Relaxed structures from a DFT study of Si on Ga's site at the As core of the 30° Shockley partial in GaAs (F-43m)

They can include metastable forms and reference structures, such as a clean host or a free molecule. Learned potentials proposed many of the starting structures, and made any amorphous part.

The defect in the dipole's cell (As288Ga287Si, net moment 1 μB), relaxed in r2SCAN:
576
Lattice="21.4436 -19.6645 0.9696 20.3312 19.6645 -0.8532 0 0 16.0337" pbc="T T T"
As 12.495 9.404 -0.362
Ga 28.727 10.223 -0.284
As 17.198 6.135 -0.186
As 24.152 6.121 -0.152
Ga 19.519 6.945 -0.152
Ga 26.458 6.933 -0.205
As 19.498 9.402 -0.163
As 26.429 9.388 -0.207
Ga 14.83 10.215 -0.234
Ga 21.816 10.216 -0.156
As 14.858 12.676 -0.205
Ga 17.256 3.68 -0.122
Ga 24.218 3.668 -0.099
As 21.823 12.681 -0.12
Ga 17.19 13.489 -0.131
Ga 24.147 13.467 -0.148
As 24.21 15.96 -0.07
Ga 15.167 0.403 0.045
Ga 22.026 0.397 0.042
As 17.257 15.944 -0.044
Ga 19.585 16.782 -0.016
As 12.904 -0.43 0.096
Ga 26.861 -2.86 0.235
Ga 12.966 -2.884 0.271
As 31.644 -3.586 0.394
Ga 10.738 -6.261 0.472
Ga 31.624 -6.068 0.494
As 10.73 -3.853 0.476
As 8.405 -7.004 0.603
Si 6.126 -2.886 0.739
Ga 34 -2.806 0.862
As 6.21 -0.479 0.897
Ga 3.941 0.397 0.965
As 41.215 -0.421 1.104
Ga 38.926 0.415 1.164
As 4.239 2.849 1.206
As 34.16 -0.364 1.282
Ga 6.591 3.669 1.281
As 6.642 6.131 1.373
Ga 34.487 3.748 1.507
As 34.526 6.19 1.537
Ga 8.988 6.922 1.552
Ga 11.33 10.252 1.616
As 11.42 2.799 1.684
As 32.188 2.997 1.676
As 13.689 6.127 1.719
Ga 29.908 6.998 1.674
As 29.892 9.439 1.697
Ga 13.735 3.668 1.792
Ga 27.679 3.677 1.85
As 27.622 6.134 1.791
Ga 16.016 6.944 1.803
As 16.003 9.402 1.783
As 22.961 9.387 1.845
Ga 18.329 10.214 1.838
Ga 25.27 10.19 1.807
As 25.261 12.646 1.848
As 9.519 -0.592 1.898
As 18.431 2.856 1.905
As 25.382 2.854 1.909
Ga 20.743 3.668 1.917
As 20.68 6.122 1.86
Ga 22.991 6.932 1.852
As 18.346 12.672 1.875
Ga 20.666 13.49 1.897
As 23.22 -0.422 2.044
As 30.042 -0.409 1.953
Ga 25.519 0.4 2.007
As 20.732 15.946 1.97
Ga 23.043 16.8 1.985
As 16.268 -0.414 2.097
Ga 11.709 0.376 2.077
Ga 18.567 0.406 2.058
As 18.728 -16.787 2.21
Ga 21.04 -15.956 2.178
As 21.042 -3.687 2.186
Ga 16.398 -2.865 2.209
Ga 23.355 -2.873 2.189
As 21.106 -13.502 2.252
Ga 16.497 -12.667 2.312
Ga 23.428 -12.687 2.263
As 16.502 -10.218 2.333
As 23.452 -10.231 2.289
Ga 18.811 -9.404 2.289
Ga 25.777 -9.418 2.333
As 18.789 -6.952 2.27
As 25.769 -6.961 2.305
Ga 14.155 -6.146 2.345
Ga 21.101 -6.139 2.255
As 14.101 -3.693 2.289
As 28.053 -3.681 2.283
Ga 30.373 -2.822 2.319
Ga 28.095 -6.137 2.376
Ga 9.56 -2.937 2.433
Ga 32.167 0.657 2.377
As 30.452 -10.264 2.482
Ga 11.878 -9.434 2.463
As 11.861 -6.992 2.49
As 32.795 -6.935 2.534
Ga 7.225 -6.209 2.605
As 7.23 -3.736 2.648
Ga 35.137 -6.149 2.757
As 35.193 -3.691 2.843
Ga 37.548 -2.888 2.939
Ga 7.563 0.376 2.932
As 2.833 -0.41 2.983
Ga 0.542 0.425 3.034
As 37.786 -0.435 3.15
Ga 35.503 0.367 3.247
As 7.781 2.826 3.289
As 35.615 2.856 3.461
Ga 10.161 3.583 3.606
As 10.163 6.07 3.594
Ga 33.379 6.992 3.56
As 12.496 9.405 3.648
Ga 31.082 3.849 3.691
As 31.049 6.265 3.681
Ga 12.492 6.929 3.696
Ga 28.732 10.234 3.716
As 14.926 2.848 3.839
As 28.841 2.861 3.841
As 17.189 6.123 3.823
Ga 26.465 6.945 3.801
As 19.489 9.391 3.844
As 26.432 9.398 3.801
Ga 14.828 10.22 3.775
As 14.85 12.684 3.805
As 21.917 2.852 3.93
Ga 17.25 3.668 3.89
Ga 24.219 3.668 3.907
As 24.159 6.123 3.854
Ga 19.511 6.935 3.857
Ga 21.805 10.205 3.854
As 21.812 12.663 3.89
Ga 17.182 13.49 3.882
Ga 24.123 13.478 3.87
Ga 22.059 0.4 4.037
Ga 28.913 0.379 3.978
As 17.244 15.946 3.972
As 24.167 15.937 3.951
Ga 19.573 16.78 3.995
As 19.764 -0.419 4.054
As 26.628 -0.424 4.054
Ga 15.064 0.402 4.083
As 22.184 -16.781 4.175
Ga 17.575 -15.962 4.233
Ga 24.519 -15.966 4.182
As 17.573 -3.69 4.208
As 24.532 -3.695 4.217
Ga 19.875 -2.87 4.179
As 12.748 -0.434 4.178
As 17.639 -13.504 4.299
As 24.588 -13.508 4.266
Ga 19.949 -12.683 4.264
Ga 26.92 -12.692 4.333
As 19.966 -10.227 4.29
Ga 15.349 -9.408 4.348
Ga 22.283 -9.413 4.289
As 15.326 -6.96 4.333
As 22.267 -6.959 4.268
Ga 17.63 -6.14 4.275
Ga 24.588 -6.148 4.293
Ga 12.926 -2.881 4.287
Ga 26.849 -2.868 4.251
As 13.049 -10.237 4.436
As 26.953 -10.229 4.351
As 29.3 -6.936 4.407
As 31.66 -3.584 4.398
Ga 29.287 -9.41 4.458
Ga 10.682 -6.149 4.491
Ga 31.63 -6.067 4.499
As 10.623 -3.685 4.501
As 8.382 -6.976 4.603
Ga 6.132 -2.882 4.746
Ga 34.04 -2.844 4.854
As 6.337 -0.43 4.897
Ga 32.252 0.652 4.861
Ga 4.042 0.433 4.977
As 41.153 -0.42 5.132
Ga 38.862 0.416 5.204
As 4.24 2.883 5.216
As 34.374 -0.43 5.276
Ga 6.593 3.685 5.278
As 6.645 6.143 5.375
Ga 34.509 3.753 5.485
As 34.534 6.193 5.543
As 32.225 2.978 5.64
Ga 8.988 6.93 5.557
Ga 11.33 10.256 5.623
As 11.382 2.784 5.707
As 13.677 6.111 5.731
Ga 29.9 7.011 5.71
As 29.886 9.451 5.713
Ga 13.722 3.646 5.808
Ga 27.67 3.682 5.827
As 27.617 6.138 5.799
Ga 16.008 6.933 5.811
As 15.997 9.393 5.789
Ga 18.323 10.205 5.845
Ga 25.268 10.193 5.817
As 30.241 -0.352 5.948
As 18.439 2.855 5.911
As 25.375 2.854 5.917
Ga 20.749 3.668 5.924
As 20.682 6.121 5.867
Ga 22.993 6.931 5.858
As 22.96 9.384 5.852
As 25.258 12.644 5.856
As 18.341 12.663 5.88
Ga 20.658 13.485 5.902
Ga 18.601 0.405 6.037
Ga 25.484 0.399 6.044
As 20.711 15.941 5.982
Ga 23.02 16.786 5.971
As 16.313 -0.424 6.053
As 23.195 -0.425 6.068
As 18.714 -16.786 6.222
Ga 21.03 -15.954 6.19
As 21.039 -3.689 6.198
Ga 16.407 -2.875 6.202
Ga 23.351 -2.876 6.2
Ga 11.624 0.378 6.239
As 21.102 -13.499 6.262
Ga 16.503 -12.665 6.318
Ga 23.424 -12.682 6.27
As 16.504 -10.216 6.344
As 23.453 -10.226 6.296
Ga 18.812 -9.404 6.3
Ga 25.779 -9.41 6.343
As 18.788 -6.953 6.282
As 25.777 -6.951 6.313
Ga 14.162 -6.161 6.341
Ga 21.1 -6.141 6.266
As 14.112 -3.711 6.271
As 28.076 -3.661 6.287
Ga 30.402 -2.785 6.318
Ga 11.879 -9.449 6.443
As 11.868 -7.011 6.44
Ga 28.106 -6.123 6.383
As 30.452 -10.258 6.49
As 32.792 -6.932 6.545
Ga 7.226 -6.211 6.64
Ga 9.525 -3.005 6.62
As 7.225 -3.772 6.716
Ga 35.132 -6.146 6.776
As 35.179 -3.687 6.878
As 2.84 -0.414 6.942
Ga 37.529 -2.876 6.957
Ga 0.559 0.427 7.009
Ga 7.342 0.434 6.987
As 9.514 -0.614 7.247
As 37.701 -0.416 7.202
Ga 35.406 0.445 7.334
As 7.756 2.854 7.302
As 35.597 2.903 7.482
Ga 10.152 3.602 7.628
As 10.155 6.082 7.603
Ga 33.372 6.99 7.568
Ga 31.082 3.733 7.676
As 31.066 6.187 7.679
Ga 12.49 6.933 7.705
As 12.495 9.407 7.655
Ga 28.722 10.228 7.734
As 14.95 2.851 7.845
As 28.812 2.885 7.839
As 17.196 6.131 7.83
Ga 26.457 6.934 7.812
As 26.427 9.387 7.809
Ga 14.83 10.215 7.783
As 14.855 12.676 7.811
Ga 28.999 0.439 7.912
As 21.915 2.849 7.942
Ga 17.263 3.679 7.894
Ga 24.219 3.668 7.917
As 24.152 6.121 7.864
Ga 19.516 6.939 7.864
As 19.489 9.393 7.853
Ga 21.804 10.205 7.86
As 21.805 12.66 7.897
Ga 17.185 13.487 7.886
Ga 24.112 13.477 7.871
As 24.139 15.932 7.949
As 26.699 -0.411 8.031
As 17.247 15.943 7.974
Ga 19.572 16.78 8.004
As 12.969 -0.459 8.127
As 19.737 -0.419 8.072
Ga 15.217 0.411 8.056
Ga 22.034 0.396 8.057
As 22.185 -16.779 8.179
Ga 17.576 -15.956 8.248
Ga 24.514 -15.948 8.193
As 17.561 -3.689 8.219
As 24.541 -3.687 8.223
Ga 19.866 -2.871 8.189
As 17.637 -13.499 8.31
As 24.586 -13.496 8.274
Ga 19.949 -12.68 8.276
Ga 26.922 -12.692 8.342
As 19.969 -10.225 8.3
Ga 22.286 -9.411 8.298
As 15.315 -6.963 8.345
As 22.273 -6.956 8.276
Ga 17.622 -6.141 8.285
Ga 24.594 -6.142 8.301
Ga 12.987 -2.918 8.294
Ga 26.861 -2.86 8.252
As 13.031 -10.228 8.445
As 26.953 -10.229 8.361
Ga 15.339 -9.413 8.358
As 29.296 -6.935 8.417
As 31.646 -3.584 8.411
Ga 29.286 -9.409 8.466
Ga 10.733 -6.305 8.486
Ga 31.625 -6.066 8.511
As 10.754 -3.896 8.49
As 8.392 -7.002 8.619
Ga 6.1 -2.895 8.752
Ga 34.004 -2.806 8.879
As 6.136 -0.425 8.91
Ga 3.898 0.448 8.997
As 41.201 -0.422 9.125
Ga 38.918 0.416 9.182
As 4.219 2.889 9.227
As 34.161 -0.364 9.298
Ga 6.585 3.686 9.299
As 6.639 6.144 9.392
Ga 34.488 3.748 9.525
As 34.526 6.19 9.555
Ga 8.985 6.933 9.572
Ga 11.331 10.256 9.633
As 11.431 2.812 9.693
As 32.188 2.998 9.692
As 13.692 6.131 9.735
Ga 29.905 7.002 9.693
As 29.888 9.444 9.718
As 9.589 -0.622 9.788
Ga 13.749 3.674 9.809
As 27.622 6.134 9.808
Ga 16.019 6.945 9.82
As 16.002 9.402 9.8
Ga 25.271 10.199 9.821
As 18.437 2.856 9.922
As 25.382 2.854 9.926
Ga 20.748 3.669 9.933
Ga 27.679 3.677 9.867
As 20.682 6.123 9.876
Ga 22.993 6.934 9.869
As 22.962 9.388 9.859
Ga 18.326 10.212 9.855
As 18.34 12.669 9.893
As 25.266 12.652 9.853
Ga 20.657 13.487 9.911
As 30.042 -0.409 9.971
Ga 25.52 0.4 10.025
As 20.707 15.943 9.997
Ga 23.017 16.781 9.973
As 16.3 -0.418 10.106
As 23.22 -0.422 10.063
Ga 11.78 0.396 10.061
Ga 18.591 0.407 10.072
As 18.723 -16.786 10.228
Ga 21.034 -15.953 10.197
As 21.043 -3.688 10.203
Ga 16.411 -2.871 10.224
Ga 23.356 -2.873 10.206
As 21.104 -13.499 10.271
Ga 16.498 -12.668 10.33
Ga 23.424 -12.681 10.282
As 23.45 -10.226 10.307
Ga 18.812 -9.405 10.307
As 18.79 -6.954 10.288
As 25.769 -6.959 10.324
Ga 21.103 -6.141 10.272
As 14.117 -3.71 10.311
As 28.053 -3.68 10.3
Ga 30.374 -2.821 10.336
As 16.502 -10.219 10.351
Ga 25.776 -9.416 10.353
Ga 14.161 -6.161 10.361
Ga 28.095 -6.136 10.394
Ga 9.563 -3.009 10.426
Ga 32.167 0.657 10.394
As 30.451 -10.256 10.499
Ga 11.88 -9.448 10.48
As 11.868 -7.01 10.504
As 32.795 -6.933 10.552
Ga 7.235 -6.194 10.64
As 7.253 -3.751 10.712
Ga 35.137 -6.148 10.775
Ga 7.506 0.411 10.786
As 35.194 -3.691 10.863
Ga 37.55 -2.888 10.961
As 2.809 -0.421 10.993
Ga 0.531 0.426 11.054
As 37.784 -0.435 11.171
Ga 35.502 0.367 11.266
As 7.805 2.826 11.289
As 35.614 2.856 11.48
Ga 10.182 3.595 11.624
As 10.167 6.078 11.605
Ga 33.379 6.992 11.58
Ga 31.082 3.849 11.707
As 31.049 6.264 11.698
Ga 12.497 6.935 11.713
As 12.498 9.409 11.664
Ga 28.733 10.237 11.746
As 17.194 6.128 11.84
Ga 26.465 6.945 11.817
As 26.433 9.399 11.815
Ga 14.83 10.223 11.793
As 14.851 12.686 11.824
As 14.936 2.855 11.855
As 21.917 2.852 11.949
As 28.841 2.861 11.858
Ga 17.257 3.673 11.906
Ga 24.219 3.669 11.924
As 24.16 6.124 11.871
Ga 19.514 6.938 11.873
As 19.492 9.394 11.861
Ga 21.808 10.207 11.867
As 21.816 12.665 11.902
Ga 17.183 13.491 11.901
Ga 24.127 13.482 11.869
As 24.176 15.94 11.941
Ga 28.912 0.379 11.996
As 17.246 15.947 11.999
Ga 19.576 16.779 12.023
As 12.795 -0.438 12.144
As 19.765 -0.417 12.078
As 26.627 -0.424 12.073
Ga 15.096 0.409 12.075
Ga 22.06 0.401 12.057
As 22.179 -16.78 12.193
Ga 24.509 -15.948 12.205
As 17.576 -3.689 12.229
As 24.531 -3.694 12.235
Ga 19.878 -2.869 12.197
Ga 17.574 -15.962 12.251
As 17.638 -13.503 12.318
As 24.584 -13.496 12.288
Ga 19.948 -12.682 12.284
As 19.965 -10.226 12.31
Ga 22.283 -9.413 12.309
As 22.267 -6.958 12.287
Ga 17.631 -6.14 12.293
Ga 24.587 -6.147 12.312
Ga 12.941 -2.888 12.304
Ga 26.849 -2.868 12.269
Ga 26.921 -12.692 12.358
As 26.953 -10.229 12.372
Ga 15.349 -9.409 12.367
As 15.327 -6.961 12.355
As 29.3 -6.935 12.425
As 31.66 -3.584 12.416
As 13.049 -10.237 12.458
Ga 29.287 -9.409 12.478
Ga 10.688 -6.156 12.495
Ga 31.63 -6.067 12.517
As 10.639 -3.695 12.501
As 8.384 -6.972 12.636
Ga 6.143 -2.873 12.753
As 6.372 -0.423 12.835
Ga 34.04 -2.845 12.873
Ga 4.064 0.427 12.946
Ga 32.252 0.652 12.878
As 41.15 -0.421 13.155
Ga 38.861 0.416 13.226
As 4.245 2.876 13.22
As 34.374 -0.431 13.295
Ga 6.604 3.658 13.296
As 6.652 6.124 13.39
Ga 34.508 3.754 13.503
As 34.534 6.194 13.562
Ga 8.992 6.924 13.576
Ga 11.33 10.255 13.641
As 11.404 2.808 13.709
As 32.226 2.977 13.656
As 13.686 6.123 13.746
Ga 29.903 7.007 13.728
As 29.891 9.446 13.734
Ga 13.733 3.662 13.825
Ga 27.67 3.682 13.845
As 27.618 6.139 13.816
Ga 16.016 6.943 13.828
As 16.004 9.401 13.807
Ga 25.271 10.187 13.831
As 18.438 2.857 13.93
As 25.375 2.854 13.935
Ga 20.748 3.669 13.942
As 20.683 6.123 13.884
Ga 22.994 6.932 13.875
As 22.961 9.387 13.868
Ga 18.331 10.212 13.862
As 25.259 12.642 13.861
As 18.351 12.669 13.898
Ga 20.67 13.49 13.914
As 30.241 -0.352 13.965
As 20.744 15.946 14.007
Ga 23.057 16.801 13.956
As 16.297 -0.416 14.077
As 23.193 -0.424 14.089
Ga 11.624 0.389 14.137
Ga 18.588 0.407 14.057
Ga 25.482 0.4 14.063
As 18.714 -16.786 14.241
Ga 21.03 -15.954 14.209
As 21.039 -3.688 14.218
Ga 16.406 -2.868 14.219
Ga 23.35 -2.875 14.219
As 21.102 -13.5 14.281
Ga 16.503 -12.664 14.336
Ga 23.424 -12.683 14.295
As 23.453 -10.226 14.317
Ga 18.812 -9.403 14.319
As 18.787 -6.951 14.302
As 25.777 -6.952 14.331
Ga 21.099 -6.14 14.285
As 14.112 -3.701 14.298
As 28.076 -3.661 14.305
Ga 30.401 -2.785 14.335
As 16.503 -10.215 14.364
Ga 25.779 -9.411 14.363
Ga 14.161 -6.152 14.359
Ga 28.106 -6.123 14.401
As 30.453 -10.263 14.507
Ga 11.879 -9.437 14.464
As 11.865 -6.996 14.461
As 32.792 -6.933 14.563
Ga 9.547 -2.953 14.601
Ga 7.221 -6.212 14.679
Ga 35.131 -6.147 14.794
As 7.211 -3.739 14.786
As 35.178 -3.688 14.897
As 2.867 -0.407 14.934
Ga 7.413 0.385 14.931
Ga 37.528 -2.876 14.978
As 9.591 -0.59 15.025
Ga 0.574 0.426 15.02
As 37.701 -0.417 15.223
As 7.759 2.815 15.323
Ga 35.406 0.445 15.354
As 35.598 2.903 15.499
Ga 10.156 3.576 15.645
As 10.156 6.065 15.618
Ga 33.372 6.995 15.585
Ga 31.083 3.73 15.693
As 31.069 6.184 15.696
Ga 12.488 6.928 15.722
Ga 28.999 0.44 15.929
As 14.944 2.851 15.863
As 28.813 2.885 15.856
As 26.7 -0.411 16.048
As 21.913 2.85 15.96
As 19.725 -0.417 16.093
As 22.194 -16.782 16.194
Ga 24.529 -15.969 16.209
As 17.556 -3.683 16.239
As 24.541 -3.687 16.241
Ga 19.862 -2.868 16.207
Ga 17.576 -15.957 16.266
As 17.638 -13.5 16.328
As 24.592 -13.511 16.293
Ga 19.948 -12.681 16.294
As 19.969 -10.225 16.317
Ga 22.286 -9.41 16.317
As 22.273 -6.956 16.294
Ga 17.618 -6.136 16.303
Ga 24.593 -6.142 16.318
Ga 26.927 -12.704 16.356
As 26.954 -10.238 16.376
Ga 15.338 -9.407 16.376
As 15.311 -6.955 16.365
As 29.296 -6.939 16.434
As 13.03 -10.221 16.464
Ga 29.287 -9.414 16.483
